Relaxed structures: R-3m CaCN2(01-12) on F-43m ZnSe(100)

3 cells of CaCN2(01-12) on 4 of ZnSe(100), with [01-1-1] along [001]; the film is strained by +4.9% and +2.6% in the plane and −3.2% along its normal. The learned potential PET-MAD placed the film on the substrate, for up to three pairs of terminations. DFT then relaxed up to 6 Å on each side of the interface, with the rest of the substrate held and the rest of the film rigid, and the same atoms of each slab alone.

The interface (21 C, 21 Ca, 42 N, 28 Se and 28 Zn atoms), relaxed in r2SCAN+rVV10:
140
Lattice="3.9914 3.9914 0 -7.9828 7.9828 0 0 0 50.4" pbc="T T F"
Zn 1.99 2.002 6.529
Zn -2.001 5.994 6.529
Se 0.238 5.988 6.648
Se -3.754 9.979 6.648
Se -0.246 1.996 6.653
Se -4.238 5.988 6.653
Zn -0.005 3.993 8.116
Zn 3.988 3.991 8.115
Zn -3.996 7.985 8.116
Zn -0.004 7.982 8.115
Se -2 4.002 9.544
Se 1.991 3.98 9.544
Se -5.991 7.994 9.544
Se -2.001 7.972 9.544
Zn -1.996 1.996 10.956
Zn 1.996 1.996 10.956
Zn -5.987 5.987 10.956
Zn -1.996 5.987 10.956
Se 0 1.996 12.367
Se -3.991 5.987 12.367
Se 0 5.987 12.367
Se -3.991 9.979 12.367
Zn 0 0 13.778
Zn -3.991 3.991 13.778
Zn 0 3.991 13.778
Zn -3.991 7.983 13.778
Se -1.996 3.991 15.189
Se 1.996 3.991 15.189
Se -5.987 7.983 15.189
Se -1.996 7.983 15.189
Zn -1.996 1.996 16.601
Zn 1.996 1.996 16.601
Zn -5.987 5.987 16.601
Zn -1.996 5.987 16.601
Se 0 1.996 18.012
Se -3.991 5.987 18.012
Se 0 5.987 18.012
Se -3.991 9.979 18.012
Zn 0.003 0.002 19.414
Zn -3.973 3.993 19.449
Zn -0.05 3.993 19.416
Zn -3.946 7.979 19.411
Se 1.964 4.006 20.777
Se -5.954 7.975 20.774
Se -1.993 4.025 20.91
Se -1.981 7.945 20.87
Zn -5.99 5.99 22.202
Zn 1.957 5.957 22.236
Zn -5.949 9.985 22.15
Zn -1.963 6.013 22.398
Se 0.033 1.707 23.589
Se -3.986 10.277 23.584
Se -4.068 5.899 23.756
Se 0.087 6.112 23.83
Zn 0.157 3.865 24.4
Zn -4.321 8.136 24.372
N -4.978 8.434 26.344
N 0.236 3.381 26.446
Ca 0.466 0.744 26.565
Ca -2.301 3.426 26.742
C -4.194 9.321 26.73
C 1.137 4.163 26.774
N -2.407 5.81 26.796
Ca -4.811 5.962 26.754
C -1.566 6.678 26.929
N 2.037 4.945 27.057
N -0.711 7.564 27.104
N -3.407 10.191 27.068
N 0.577 0.83 29.049
N -2.114 3.451 29.187
N -4.812 6.142 29.2
C 1.397 1.659 29.45
C -1.273 4.286 29.523
Ca 2.076 4.989 29.507
C -3.97 6.975 29.537
Ca -0.63 7.622 29.519
Ca -3.274 10.309 29.503
N 2.217 2.487 29.851
N -0.43 5.117 29.865
N -3.128 7.808 29.875
N 2.127 5.101 31.92
N -0.534 7.762 31.92
N -3.195 10.423 31.92
C -0.995 1.887 32.326
Ca 2.33 2.554 32.326
C -3.656 4.548 32.326
Ca -0.331 5.215 32.326
C -6.317 7.208 32.326
Ca -2.992 7.875 32.326
N -0.126 2.664 32.733
N -2.787 5.325 32.733
N -5.448 7.986 32.733
N 2.529 2.843 34.744
N -0.131 5.504 34.744
N -2.792 8.165 34.744
Ca 0.072 2.957 35.151
C 3.4 3.62 35.151
Ca -2.589 5.617 35.151
C 0.739 6.281 35.151
Ca -5.25 8.278 35.151
C -1.922 8.942 35.151
N 0.277 0.406 35.558
N -2.384 3.067 35.558
N -5.045 5.728 35.558
N 0.272 3.246 37.569
N -2.389 5.907 37.569
N -5.05 8.568 37.569
Ca 0.475 0.699 37.976
Ca -2.186 3.36 37.976
C 1.141 4.023 37.976
Ca -4.847 6.02 37.976
C -1.519 6.684 37.976
C -4.18 9.345 37.976
N 2.011 4.801 38.383
N -0.65 7.462 38.383
N -3.311 10.123 38.383
N 0.617 0.78 40.444
N -2.044 3.441 40.444
N -4.705 6.102 40.444
C 1.456 1.615 40.778
C -1.205 4.276 40.778
Ca 2.126 4.948 40.842
C -3.866 6.937 40.778
Ca -0.535 7.609 40.842
Ca -3.196 10.27 40.842
N 2.295 2.451 41.108
N -0.366 5.112 41.108
N -3.027 7.773 41.108
N 2.129 4.949 43.361
N -0.532 7.61 43.361
N -3.193 10.271 43.361
Ca 2.286 2.443 43.513
Ca -0.375 5.104 43.513
Ca -3.036 7.765 43.513
C -0.998 1.821 43.594
C -3.658 4.482 43.594
C -6.319 7.143 43.594
N -0.143 2.673 43.785
N -2.804 5.334 43.785
N -5.465 7.995 43.785

The strained slab of R-3m CaCN2(01-12) alone (21 C, 21 Ca and 42 N atoms), relaxed in r2SCAN+rVV10:
84
Lattice="3.9914 3.9914 0 -7.9828 7.9828 0 0 0 30.72" pbc="T T F"
N 0.348 3.268 6.792
N -2.313 5.929 6.792
N -4.974 8.59 6.792
Ca 0.586 0.846 7.036
Ca -2.075 3.507 7.036
C 1.204 4.124 6.97
Ca -4.736 6.168 7.036
C -1.457 6.785 6.97
C -4.118 9.446 6.97
N 2.07 4.991 7.183
N -0.591 7.652 7.183
N -3.252 10.312 7.183
N 0.561 0.822 9.434
N -2.099 3.483 9.434
N -4.761 6.144 9.434
Ca 2.061 4.979 9.695
Ca -0.599 7.64 9.695
Ca -3.26 10.301 9.695
C 1.404 1.66 9.759
C -1.257 4.321 9.759
C -3.918 6.982 9.759
N 2.248 2.499 10.076
N -0.413 5.16 10.076
N -3.074 7.821 10.076
N 2.17 5.127 12.132
N -0.491 7.788 12.132
N -3.152 10.449 12.132
C -0.952 1.913 12.538
Ca 2.373 2.58 12.538
C -3.613 4.574 12.538
Ca -0.288 5.241 12.538
C -6.273 7.235 12.538
Ca -2.949 7.902 12.538
N -0.082 2.691 12.945
N -2.743 5.352 12.945
N -5.404 8.013 12.945
N 2.573 2.869 14.957
N -0.088 5.53 14.957
N -2.749 8.191 14.957
Ca 0.115 2.983 15.363
C 3.443 3.646 15.363
Ca -2.546 5.644 15.363
C 0.782 6.307 15.363
Ca -5.207 8.305 15.363
C -1.879 8.968 15.363
N 0.321 0.433 15.77
N -2.34 3.094 15.77
N -5.001 5.755 15.77
N 0.315 3.272 17.782
N -2.346 5.933 17.782
N -5.007 8.594 17.782
Ca 0.518 0.725 18.188
Ca -2.143 3.386 18.188
C 1.185 4.049 18.188
Ca -4.804 6.047 18.188
C -1.476 6.71 18.188
C -4.137 9.371 18.188
N 2.054 4.827 18.595
N -0.607 7.488 18.595
N -3.268 10.149 18.595
N 0.661 0.806 20.656
N -2 3.467 20.656
N -4.661 6.128 20.656
C 1.499 1.641 20.99
C -1.162 4.302 20.99
C -3.823 6.963 20.99
Ca 2.169 4.974 21.054
Ca -0.492 7.636 21.054
Ca -3.153 10.296 21.054
N 2.338 2.477 21.32
N -0.323 5.138 21.32
N -2.984 7.799 21.32
N 2.173 4.976 23.573
N -0.488 7.636 23.573
N -3.149 10.297 23.573
Ca 2.329 2.469 23.725
Ca -0.332 5.13 23.725
Ca -2.993 7.791 23.725
C -0.954 1.848 23.806
C -3.615 4.509 23.806
C -6.276 7.17 23.806
N -0.099 2.699 23.997
N -2.76 5.36 23.997
N -5.421 8.021 23.997

The interface (21 C, 21 Ca, 42 N, 28 Se and 28 Zn atoms), relaxed in r2SCAN+rVV10:
140
Lattice="3.9914 3.9914 0 -7.9828 7.9828 0 0 0 53.76" pbc="T T F"
Se -0.01 1.993 6.854
Se -4.001 5.985 6.854
Zn -0.003 0.492 8.58
Zn 0 3.499 8.577
Zn -3.995 4.484 8.58
Zn -3.992 7.491 8.577
Se -1.997 3.993 9.898
Se 1.991 3.994 9.9
Se -5.989 7.984 9.898
Se -2.001 7.985 9.9
Zn -1.974 5.989 11.327
Zn 1.976 5.99 11.329
Zn -5.965 9.981 11.327
Zn -2.016 9.982 11.329
Se 0 1.996 12.734
Se -3.991 5.987 12.734
Se 0 5.987 12.734
Se -3.991 9.979 12.734
Zn 0 0 14.145
Zn -3.991 3.991 14.145
Zn 0 3.991 14.145
Zn -3.991 7.983 14.145
Se -1.996 3.991 15.556
Se 1.996 3.991 15.556
Se -5.987 7.983 15.556
Se -1.996 7.983 15.556
Zn -1.996 1.996 16.968
Zn 1.996 1.996 16.968
Zn -5.987 5.987 16.968
Zn -1.996 5.987 16.968
Se 0 1.996 18.379
Se -3.991 5.987 18.379
Se 0 5.987 18.379
Se -3.991 9.979 18.379
Zn 0 0 19.79
Zn -3.991 3.991 19.79
Zn 0 3.991 19.79
Zn -3.991 7.983 19.79
Se -2.002 3.985 21.215
Se 1.994 4.002 21.185
Se -5.982 7.98 21.21
Se -1.995 7.981 21.19
Zn 1.983 2.026 22.593
Zn -2.006 6.006 22.606
Zn 1.994 5.958 22.628
Zn -1.978 9.951 22.61
Se 0.008 2.019 24.028
Se -0.025 6.002 24.039
Se -3.988 9.997 24.005
Se -3.988 6.013 24.067
Zn -7.5 7.99 25.326
Zn -4.528 8.045 25.349
Zn -3.503 4.025 25.374
Zn -0.504 4.039 25.371
Se -2.002 3.61 27.06
Se -6.031 8.067 27.085
N -1.955 7.485 29.543
N 0.729 4.791 29.611
N -4.605 10.13 29.7
Ca -1.708 5.059 29.831
C 1.585 5.639 29.829
C -1.101 8.335 29.769
Ca 0.956 2.372 29.887
Ca -4.375 7.698 29.877
C -3.758 10.989 29.892
N -4.229 5.199 30.028
N -1.544 2.509 30.071
N -6.89 7.869 30.113
N 0.935 2.381 32.294
N -1.731 5.04 32.255
N -4.375 7.682 32.283
Ca -1.554 2.545 32.547
Ca -4.218 5.193 32.534
C 1.778 3.218 32.615
C -0.889 5.874 32.59
Ca -6.872 7.868 32.566
C -3.538 8.525 32.607
N 2.622 4.056 32.931
N -0.045 6.708 32.918
N -2.7 9.369 32.925
N -1.459 2.672 34.974
N -4.12 5.333 34.974
N -6.781 7.994 34.974
C -0.589 3.449 35.38
Ca 2.736 4.116 35.381
C -3.25 6.11 35.38
Ca 0.075 6.777 35.381
C -5.911 8.771 35.38
Ca -2.586 9.438 35.381
N 0.28 4.227 35.787
N -2.381 6.888 35.787
N -5.042 9.549 35.787
N 2.936 4.405 37.799
N 0.275 7.066 37.799
N -2.386 9.727 37.799
C -0.186 1.191 38.205
C -2.847 3.852 38.205
Ca 0.478 4.519 38.206
C -5.508 6.513 38.205
Ca -2.183 7.18 38.206
Ca -4.844 9.841 38.206
N 0.683 1.969 38.612
N -1.978 4.63 38.612
N -4.639 7.291 38.612
N 0.678 4.809 40.624
N -1.983 7.469 40.624
N -4.644 10.13 40.624
Ca 0.881 2.261 41.031
Ca -1.78 4.922 41.031
C 1.548 5.586 41.03
Ca -4.441 7.583 41.031
C -1.113 8.246 41.03
C -3.774 10.907 41.03
N -1.575 2.372 41.437
N -4.236 5.033 41.437
N -6.897 7.694 41.437
N 1.023 2.342 43.498
N -1.638 5.003 43.498
N -4.299 7.664 43.498
C 1.862 3.177 43.832
C -0.799 5.838 43.832
C -3.46 8.499 43.832
Ca -1.46 2.519 43.896
Ca -4.121 5.18 43.896
Ca -6.782 7.841 43.896
N 2.701 4.013 44.162
N 0.04 6.674 44.162
N -2.621 9.335 44.162
N -1.456 2.52 46.415
N -4.117 5.181 46.415
N -6.778 7.842 46.415
C -0.591 3.384 46.648
Ca 2.692 4.005 46.567
C -3.252 6.045 46.648
Ca 0.031 6.666 46.567
C -5.913 8.706 46.648
Ca -2.63 9.327 46.567
N 0.263 4.235 46.839
N -2.398 6.896 46.839
N -5.058 9.557 46.839
